Relaxed structures: Fm-3m Li2Se(110) on Pmc21 AlInN2(100) [wurtzite (11-20)]

4 cells of Li2Se(110) on 3 of AlInN2(100), with [001] along [010]; the film is strained by −3.2% and −4.4% in the plane and +1.7% along its normal. The learned potential PET-MAD placed the film on the substrate, for up to three pairs of terminations. DFT then relaxed up to 6 Å on each side of the interface, with the rest of the substrate held and the rest of the film rigid, and the same atoms of each slab alone.

The interface (36 Al, 36 In, 72 Li, 72 N and 36 Se atoms), relaxed in r2SCAN+rVV10:
252
Lattice="0 5.7621 0 -16.1045 0 0 0 0 50.4" pbc="T T F"
In -13.349 0.914 6.73
In -7.981 0.914 6.73
In -2.613 0.914 6.73
N -11.294 1.071 6.688
N -5.925 1.071 6.688
N -0.557 1.071 6.688
N -13.979 4.695 6.69
N -8.611 4.695 6.69
N -3.243 4.695 6.69
In -16.035 4.851 6.727
In -10.666 4.851 6.727
In -5.298 4.851 6.727
Al -10.748 1.951 8.249
Al -5.379 1.951 8.249
Al -0.011 1.951 8.249
N -14.235 2.113 8.233
N -8.867 2.113 8.233
N -3.499 2.113 8.233
N -11.55 3.653 8.233
N -6.182 3.653 8.233
N -0.814 3.653 8.233
Al -13.431 3.813 8.249
Al -8.063 3.813 8.249
Al -2.695 3.813 8.249
In -13.43 1.01 9.912
In -8.062 1.01 9.912
In -2.693 1.01 9.912
N -11.246 1.095 9.916
N -5.878 1.095 9.916
N -0.51 1.095 9.916
N -13.929 4.669 9.917
N -8.561 4.669 9.917
N -3.193 4.669 9.917
In -10.745 4.753 9.913
In -5.377 4.753 9.913
In -0.009 4.753 9.913
Al -16.093 1.957 11.548
Al -10.725 1.957 11.548
Al -5.357 1.957 11.548
N -14.217 2.109 11.548
N -8.849 2.109 11.548
N -3.481 2.109 11.548
N -11.533 3.653 11.548
N -6.164 3.653 11.548
N -0.796 3.653 11.548
Al -13.409 3.805 11.548
Al -8.041 3.805 11.548
Al -2.673 3.805 11.548
In -13.416 1.014 13.192
In -8.048 1.014 13.192
In -2.68 1.014 13.192
N -11.235 1.093 13.192
N -5.867 1.093 13.192
N -0.499 1.093 13.192
In -16.101 4.748 13.192
N -13.919 4.669 13.192
In -10.732 4.748 13.192
N -8.551 4.669 13.192
In -5.364 4.748 13.192
N -3.183 4.669 13.192
Al -16.093 1.957 14.836
Al -10.725 1.957 14.836
Al -5.357 1.957 14.836
N -14.217 2.109 14.836
N -8.849 2.109 14.836
N -3.481 2.109 14.836
N -11.533 3.653 14.836
N -6.164 3.653 14.836
N -0.796 3.653 14.836
Al -13.409 3.805 14.836
Al -8.041 3.805 14.836
Al -2.673 3.805 14.836
In -13.416 1.014 16.48
In -8.048 1.014 16.48
In -2.68 1.014 16.48
N -11.235 1.093 16.48
N -5.867 1.093 16.48
N -0.499 1.093 16.48
In -16.101 4.748 16.48
N -13.919 4.669 16.48
In -10.732 4.748 16.48
N -8.551 4.669 16.48
In -5.364 4.748 16.48
N -3.183 4.669 16.48
Al -16.093 1.957 18.125
Al -10.725 1.957 18.125
Al -5.357 1.957 18.125
N -14.217 2.109 18.125
N -8.849 2.109 18.125
N -3.481 2.109 18.125
N -11.533 3.653 18.125
N -6.164 3.653 18.125
N -0.796 3.653 18.125
Al -13.409 3.805 18.125
Al -8.041 3.805 18.125
Al -2.673 3.805 18.125
In -13.416 1.014 19.768
In -8.048 1.014 19.768
In -2.68 1.014 19.768
N -11.235 1.093 19.768
N -5.867 1.093 19.768
N -0.499 1.093 19.768
In -16.101 4.748 19.768
N -13.919 4.669 19.768
In -10.732 4.748 19.768
N -8.551 4.669 19.768
In -5.364 4.748 19.768
N -3.183 4.669 19.768
Al -16.083 1.944 21.408
Al -10.713 1.969 21.391
Al -5.356 1.954 21.353
N -14.203 2.107 21.413
N -8.83 2.11 21.449
N -3.471 2.088 21.438
N -11.523 3.673 21.438
N -6.151 3.654 21.413
N -0.778 3.652 21.449
Al -13.409 3.808 21.353
Al -8.031 3.818 21.408
Al -2.661 3.793 21.392
N -5.927 1.027 22.936
N -13.979 4.734 22.936
N -0.477 1.02 23.036
N -11.264 1.075 22.989
N -8.53 4.742 23.037
N -3.212 4.687 22.989
In -13.441 1.011 23.101
In -2.644 0.999 23.118
In -5.389 4.75 23.101
In -10.696 4.763 23.118
In -8.106 1.092 23.229
In -0.054 4.67 23.229
Al -5.247 2.06 24.268
Al -13.299 3.7 24.267
Al -10.807 2.02 24.538
Al -2.754 3.742 24.538
Al -16.035 1.974 24.582
N -14.248 2.259 24.638
N -6.196 3.501 24.638
Al -7.983 3.787 24.582
N -3.527 2.093 24.73
N -11.58 3.669 24.73
N -9.014 2.288 24.791
N -0.962 3.474 24.791
Li -2.369 1.547 26.259
Li -10.422 4.214 26.26
Li -13.777 1.843 26.464
Li -5.724 3.919 26.463
Se -15.822 0.351 26.613
Se -11.623 0.596 26.562
Li -9.201 1.576 26.608
Li -1.148 4.186 26.608
Se -3.57 5.166 26.561
Se -7.768 5.412 26.612
Li -5.597 0.781 27.007
Li -13.65 4.979 27.003
Se -5.63 2.594 28.726
Se -13.683 3.17 28.726
Li -3.479 1.215 28.814
Li -7.757 1.272 28.836
Li -15.658 1.57 28.769
Li -11.695 1.652 28.782
Se -1.598 2.838 28.799
Se -9.651 2.926 28.798
Li -3.643 4.112 28.782
Li -7.606 4.194 28.769
Li -15.809 4.492 28.836
Li -11.532 4.552 28.812
Se -15.689 0.064 30.935
Se -11.673 0.086 30.923
Li -5.624 1.374 30.945
Li -9.642 1.495 30.923
Li -1.616 1.464 30.935
Li -13.687 1.575 30.901
Li -5.634 4.188 30.9
Li -9.668 4.299 30.935
Li -1.589 4.269 30.923
Li -13.676 4.389 30.945
Se -7.637 5.7 30.934
Se -3.621 5.678 30.923
Li -15.694 1.414 33.076
Li -11.668 1.414 33.076
Li -7.641 1.414 33.076
Li -3.615 1.414 33.076
Se -13.681 2.882 33.076
Se -9.654 2.882 33.076
Se -5.628 2.882 33.076
Se -1.602 2.882 33.076
Li -15.693 4.35 33.076
Li -11.667 4.35 33.076
Li -7.641 4.35 33.076
Li -3.615 4.35 33.076
Se -15.694 0.001 35.217
Se -11.667 0.001 35.217
Se -7.641 0.001 35.217
Se -3.615 0.001 35.217
Li -13.68 1.469 35.217
Li -9.654 1.469 35.217
Li -5.628 1.469 35.217
Li -1.602 1.469 35.217
Li -13.681 4.295 35.217
Li -9.654 4.295 35.217
Li -5.628 4.295 35.217
Li -1.602 4.295 35.217
Li -15.694 1.414 37.358
Li -11.668 1.414 37.358
Li -7.641 1.414 37.358
Li -3.615 1.414 37.358
Se -13.681 2.882 37.357
Se -9.654 2.882 37.357
Se -5.628 2.882 37.357
Se -1.602 2.882 37.357
Li -15.693 4.35 37.358
Li -11.667 4.35 37.358
Li -7.641 4.35 37.358
Li -3.615 4.35 37.358
Se -15.692 0.001 39.469
Se -11.666 0.001 39.469
Se -7.64 0.001 39.469
Se -3.614 0.001 39.469
Li -13.68 1.469 39.487
Li -9.653 1.469 39.487
Li -5.627 1.469 39.487
Li -1.601 1.469 39.487
Li -13.677 4.297 39.486
Li -9.651 4.297 39.486
Li -5.625 4.297 39.486
Li -1.599 4.297 39.486
Li -15.694 1.387 41.62
Li -11.668 1.387 41.62
Li -7.641 1.387 41.62
Li -3.615 1.387 41.62
Se -13.679 2.883 41.647
Se -9.653 2.883 41.647
Se -5.627 2.883 41.647
Se -1.6 2.883 41.647
Li -15.693 4.377 41.617
Li -11.667 4.377 41.617
Li -7.641 4.377 41.617
Li -3.615 4.377 41.617
Li -13.679 1.331 43.645
Li -9.653 1.331 43.645
Li -5.626 1.331 43.645
Li -1.6 1.331 43.645
Li -13.678 4.432 43.651
Li -9.651 4.432 43.651
Li -5.625 4.432 43.651
Li -1.599 4.432 43.651
Se -15.692 0.001 43.766
Se -11.666 0.001 43.766
Se -7.639 0.001 43.766
Se -3.613 0.001 43.766

The strained slab of Fm-3m Li2Se(110) alone (72 Li and 36 Se atoms), relaxed in r2SCAN+rVV10:
108
Lattice="0 5.7621 0 -16.1045 0 0 0 0 30.24" pbc="T T F"
Se -15.692 0.001 6.575
Se -11.669 0.002 6.576
Se -7.641 0 6.572
Se -3.615 0.002 6.577
Li -13.68 1.331 6.703
Li -9.657 1.328 6.705
Li -5.63 1.332 6.703
Li -1.603 1.333 6.699
Li -13.682 4.428 6.69
Li -9.655 4.429 6.687
Li -5.628 4.427 6.684
Li -1.604 4.431 6.693
Li -15.692 1.386 8.717
Li -11.669 1.391 8.72
Li -7.642 1.395 8.714
Li -3.617 1.393 8.719
Se -13.683 2.882 8.693
Se -9.658 2.884 8.692
Se -5.633 2.882 8.692
Se -1.607 2.883 8.692
Li -15.698 4.371 8.715
Li -11.671 4.374 8.716
Li -7.646 4.377 8.713
Li -3.62 4.376 8.719
Se -15.697 0.001 10.868
Se -11.671 0.001 10.867
Se -7.644 0.003 10.865
Se -3.62 0.002 10.867
Li -13.685 1.47 10.852
Li -9.657 1.468 10.853
Li -5.633 1.471 10.852
Li -1.606 1.469 10.85
Li -13.682 4.297 10.854
Li -9.656 4.297 10.853
Li -5.631 4.296 10.852
Li -1.606 4.298 10.855
Li -15.698 1.414 12.979
Li -11.672 1.414 12.979
Li -7.645 1.414 12.979
Li -3.619 1.414 12.979
Se -13.685 2.882 12.979
Se -9.659 2.882 12.979
Se -5.632 2.882 12.979
Se -1.606 2.882 12.979
Li -15.697 4.35 12.979
Li -11.671 4.35 12.979
Li -7.645 4.35 12.979
Li -3.619 4.35 12.979
Se -15.698 0.001 15.119
Se -11.672 0.001 15.119
Se -7.645 0.001 15.119
Se -3.619 0.001 15.119
Li -13.684 1.469 15.12
Li -9.658 1.469 15.12
Li -5.632 1.469 15.12
Li -1.606 1.469 15.12
Li -13.685 4.295 15.12
Li -9.659 4.295 15.12
Li -5.632 4.295 15.12
Li -1.606 4.295 15.12
Li -15.698 1.414 17.26
Li -11.672 1.414 17.26
Li -7.645 1.414 17.26
Li -3.619 1.414 17.26
Se -13.685 2.882 17.26
Se -9.659 2.882 17.26
Se -5.632 2.882 17.26
Se -1.606 2.882 17.26
Li -15.697 4.35 17.26
Li -11.671 4.35 17.26
Li -7.645 4.35 17.26
Li -3.619 4.35 17.26
Se -15.696 0.001 19.371
Se -11.67 0.001 19.371
Se -7.644 0.001 19.371
Se -3.618 0.001 19.371
Li -13.684 1.469 19.389
Li -9.658 1.469 19.389
Li -5.631 1.469 19.389
Li -1.605 1.469 19.389
Li -13.681 4.297 19.389
Li -9.655 4.297 19.389
Li -5.629 4.297 19.389
Li -1.603 4.297 19.389
Li -15.698 1.387 21.523
Li -11.672 1.387 21.523
Li -7.646 1.387 21.523
Li -3.619 1.387 21.523
Se -13.683 2.882 21.55
Se -9.657 2.882 21.55
Se -5.631 2.882 21.55
Se -1.605 2.882 21.55
Li -15.697 4.377 21.519
Li -11.671 4.377 21.519
Li -7.645 4.377 21.519
Li -3.619 4.377 21.519
Li -13.683 1.33 23.548
Li -9.657 1.33 23.548
Li -5.631 1.33 23.548
Li -1.605 1.33 23.548
Li -13.682 4.432 23.553
Li -9.655 4.432 23.553
Li -5.629 4.432 23.553
Li -1.603 4.432 23.553
Se -15.696 0.001 23.669
Se -11.67 0.001 23.669
Se -7.644 0.001 23.669
Se -3.617 0.001 23.669

The interface (36 Al, 36 In, 72 Li, 72 N and 36 Se atoms), relaxed in r2SCAN+rVV10:
252
Lattice="0 5.7621 0 -16.1045 0 0 0 0 50.4" pbc="T T F"
N -14.281 2.096 6.512
N -8.913 2.096 6.512
N -3.545 2.096 6.512
N -11.597 3.668 6.511
N -6.228 3.668 6.511
N -0.86 3.668 6.511
Al -16.03 2.176 6.826
Al -10.662 2.176 6.826
Al -5.294 2.176 6.826
Al -13.345 3.588 6.826
Al -7.977 3.588 6.826
Al -2.609 3.588 6.826
In -13.446 0.976 8.096
In -8.078 0.976 8.096
In -2.71 0.976 8.096
In -10.763 4.79 8.097
In -5.394 4.79 8.097
In -0.026 4.79 8.097
N -11.272 1.093 8.219
N -5.904 1.093 8.219
N -0.536 1.093 8.219
N -13.955 4.671 8.219
N -8.587 4.671 8.219
N -3.219 4.671 8.219
N -14.203 2.084 9.807
N -8.835 2.084 9.807
N -3.467 2.084 9.807
N -11.517 3.679 9.806
N -6.149 3.679 9.806
N -0.781 3.679 9.806
Al -16.089 1.969 9.855
Al -10.721 1.969 9.855
Al -5.353 1.969 9.855
Al -13.404 3.794 9.855
Al -8.036 3.794 9.855
Al -2.668 3.794 9.855
In -13.416 1.014 11.468
In -8.048 1.014 11.468
In -2.68 1.014 11.468
N -11.235 1.093 11.468
N -5.867 1.093 11.468
N -0.499 1.093 11.468
In -16.101 4.748 11.468
N -13.919 4.669 11.468
In -10.732 4.748 11.468
N -8.551 4.669 11.468
In -5.364 4.748 11.468
N -3.183 4.669 11.468
Al -16.093 1.957 13.112
Al -10.725 1.957 13.112
Al -5.357 1.957 13.112
N -14.217 2.109 13.112
N -8.849 2.109 13.112
N -3.481 2.109 13.112
N -11.533 3.653 13.112
N -6.164 3.653 13.112
N -0.796 3.653 13.112
Al -13.409 3.805 13.112
Al -8.041 3.805 13.112
Al -2.673 3.805 13.112
In -13.416 1.014 14.756
In -8.048 1.014 14.756
In -2.68 1.014 14.756
N -11.235 1.093 14.756
N -5.867 1.093 14.756
N -0.499 1.093 14.756
In -16.101 4.748 14.756
N -13.919 4.669 14.756
In -10.732 4.748 14.756
N -8.551 4.669 14.756
In -5.364 4.748 14.756
N -3.183 4.669 14.756
Al -16.093 1.957 16.4
Al -10.725 1.957 16.4
Al -5.357 1.957 16.4
N -14.217 2.109 16.4
N -8.849 2.109 16.4
N -3.481 2.109 16.4
N -11.533 3.653 16.4
N -6.164 3.653 16.4
N -0.796 3.653 16.4
Al -13.409 3.805 16.4
Al -8.041 3.805 16.4
Al -2.673 3.805 16.4
In -13.416 1.014 18.044
In -8.048 1.014 18.044
In -2.68 1.014 18.044
N -11.235 1.093 18.044
N -5.867 1.093 18.044
N -0.499 1.093 18.044
In -16.101 4.748 18.044
N -13.919 4.669 18.044
In -10.732 4.748 18.044
N -8.551 4.669 18.044
In -5.364 4.748 18.044
N -3.183 4.669 18.044
Al -16.093 1.957 19.688
Al -10.725 1.957 19.688
Al -5.357 1.957 19.688
N -14.217 2.109 19.688
N -8.849 2.109 19.688
N -3.481 2.109 19.688
N -11.533 3.653 19.688
N -6.164 3.653 19.688
N -0.796 3.653 19.688
Al -13.409 3.805 19.688
Al -8.041 3.805 19.688
Al -2.673 3.805 19.688
In -13.425 1.02 21.34
In -8.047 1.028 21.344
In -2.697 1.037 21.341
N -11.246 1.063 21.285
N -5.866 1.088 21.323
N -0.507 1.072 21.307
In -16.099 4.733 21.344
N -13.918 4.672 21.324
In -10.749 4.724 21.342
N -8.56 4.689 21.308
In -5.373 4.741 21.34
N -3.194 4.698 21.285
Al -10.744 1.878 22.939
Al -2.692 3.881 22.939
Al -16.076 1.903 22.958
Al -5.407 1.914 23.019
N -14.214 2.129 23.006
N -8.884 2.179 22.96
N -3.526 2.188 23.007
N -11.579 3.572 23.008
N -6.162 3.63 23.006
N -0.832 3.581 22.96
Al -13.46 3.845 23.021
Al -8.024 3.856 22.958
N -11.229 0.877 24.447
N -3.176 4.881 24.448
N -0.454 0.986 24.529
In -2.532 1.11 24.494
In -10.582 4.648 24.493
N -8.504 4.772 24.53
In -13.339 0.988 24.573
N -6.005 0.997 24.556
In -8.143 1.095 24.608
In -0.092 4.663 24.609
N -14.059 4.76 24.558
In -5.287 4.769 24.573
Li -15.74 1.467 26.266
Li -7.689 4.29 26.27
Li -11.037 1.16 26.376
Li -2.984 4.593 26.375
Li -6.138 1.266 26.485
Li -14.196 4.485 26.487
Se -13.143 2.413 26.92
Se -8.995 2.402 26.881
Se -5.089 3.339 26.919
Se -0.942 3.353 26.881
Li -3.007 2.204 27.435
Li -11.061 3.551 27.43
Se -6.985 0.018 28.919
Se -2.969 0.272 28.894
Se -11.021 5.478 28.896
Se -15.037 5.731 28.921
Li -12.996 1.234 29.038
Li -9.046 1.244 29.022
Li -5.136 1.638 29.041
Li -0.771 1.628 28.957
Li -13.187 4.112 29.043
Li -8.825 4.122 28.958
Li -4.944 4.516 29.038
Li -0.993 4.506 29.024
Li -11.009 1.308 31.098
Li -15.057 1.38 31.092
Li -6.98 1.399 31.102
Li -2.961 1.496 31.112
Se -13.024 2.797 31.133
Se -9.004 2.813 31.11
Se -0.952 2.935 31.11
Se -4.972 2.952 31.132
Li -15.033 4.348 31.103
Li -11.013 4.252 31.113
Li -7.005 4.368 31.091
Li -2.957 4.44 31.098
Li -13.027 1.461 33.259
Li -9.001 1.461 33.259
Li -4.975 1.461 33.259
Li -0.949 1.461 33.259
Li -13.028 4.287 33.259
Li -9.002 4.287 33.259
Li -4.976 4.287 33.259
Li -0.949 4.287 33.259
Se -15.041 5.755 33.259
Se -11.015 5.755 33.259
Se -6.989 5.755 33.259
Se -2.962 5.755 33.259
Li -15.041 1.406 35.4
Li -11.015 1.406 35.4
Li -6.989 1.406 35.4
Li -2.962 1.406 35.4
Se -13.028 2.874 35.4
Se -9.002 2.874 35.4
Se -4.976 2.874 35.4
Se -0.949 2.874 35.4
Li -15.04 4.342 35.4
Li -11.014 4.342 35.4
Li -6.988 4.342 35.4
Li -2.962 4.342 35.4
Li -13.027 1.461 37.541
Li -9.001 1.461 37.541
Li -4.975 1.461 37.541
Li -0.949 1.461 37.541
Li -13.028 4.287 37.541
Li -9.002 4.287 37.541
Li -4.976 4.287 37.541
Li -0.949 4.287 37.541
Se -15.041 5.755 37.54
Se -11.015 5.755 37.54
Se -6.989 5.755 37.54
Se -2.962 5.755 37.54
Li -15.038 1.408 39.669
Li -11.011 1.408 39.669
Li -6.985 1.408 39.669
Li -2.959 1.408 39.669
Se -13.026 2.874 39.651
Se -9 2.874 39.651
Se -4.974 2.874 39.651
Se -0.948 2.874 39.651
Li -15.04 4.342 39.669
Li -11.014 4.342 39.669
Li -6.988 4.342 39.669
Li -2.962 4.342 39.669
Li -13.027 1.488 41.8
Li -9.001 1.488 41.8
Li -4.975 1.488 41.8
Li -0.949 1.488 41.8
Li -13.028 4.26 41.803
Li -9.002 4.26 41.803
Li -4.976 4.26 41.803
Li -0.949 4.26 41.803
Se -15.039 5.756 41.83
Se -11.013 5.756 41.83
Se -6.987 5.756 41.83
Se -2.961 5.756 41.83
Li -15.038 1.543 43.833
Li -11.012 1.543 43.833
Li -6.986 1.543 43.833
Li -2.959 1.543 43.833
Li -15.039 4.204 43.828
Li -11.013 4.204 43.828
Li -6.987 4.204 43.828
Li -2.961 4.204 43.828
Se -13.026 2.874 43.949
Se -9 2.874 43.949
Se -4.974 2.874 43.949
Se -0.948 2.874 43.949
